Relaxed crystal structures

TaPt5Be (P4/mmm), relaxed in r2SCAN:
{"group": "P4/mmm", "cell": {"a": 3.92, "c": 6.727}, "sites": [["Pt", "1a", 0, 0, 0], ["Pt", "4i", 0, 0.5, 0.2917], ["Be", "1b", 0, 0, 0.5], ["Ta", "1c", 0.5, 0.5, 0]]}

ScHfPt5 (P4/mmm), relaxed in r2SCAN:
{"group": "P4/mmm", "cell": {"a": 3.956, "c": 7.871}, "sites": [["Pt", "1a", 0, 0, 0], ["Pt", "4i", 0, 0.5, 0.2564], ["Sc", "1b", 0, 0, 0.5], ["Hf", "1c", 0.5, 0.5, 0]]}

MgHfPt5 (P4/mmm), relaxed in r2SCAN:
{"group": "P4/mmm", "cell": {"a": 3.966, "c": 7.561}, "sites": [["Pt", "1a", 0, 0, 0], ["Pt", "4i", 0, 0.5, 0.2617], ["Mg", "1b", 0, 0, 0.5], ["Hf", "1c", 0.5, 0.5, 0]]}

ScPt5Ge (P4/mmm), relaxed in r2SCAN:
{"group": "P4/mmm", "cell": {"a": 3.954, "c": 7.288}, "sites": [["Sc", "1a", 0, 0, 0], ["Pt", "4i", 0, 0.5, 0.2813], ["Ge", "1b", 0, 0, 0.5], ["Pt", "1c", 0.5, 0.5, 0]]}

ScPt5Ge (I4/mmm), relaxed in r2SCAN:
{"group": "I4/mmm", "cell": {"a": 4.004, "c": 28.162}, "sites": [["Pt", "4c", 0, 0.5, 0], ["Pt", "4d", 0, 0.5, 0.25], ["Pt", "8g", 0, 0.5, 0.1414], ["Pt", "4e", 0, 0, 0.4303], ["Sc", "4e", 0, 0, 0.0709], ["Ge", "4e", 0, 0, 0.305]]}
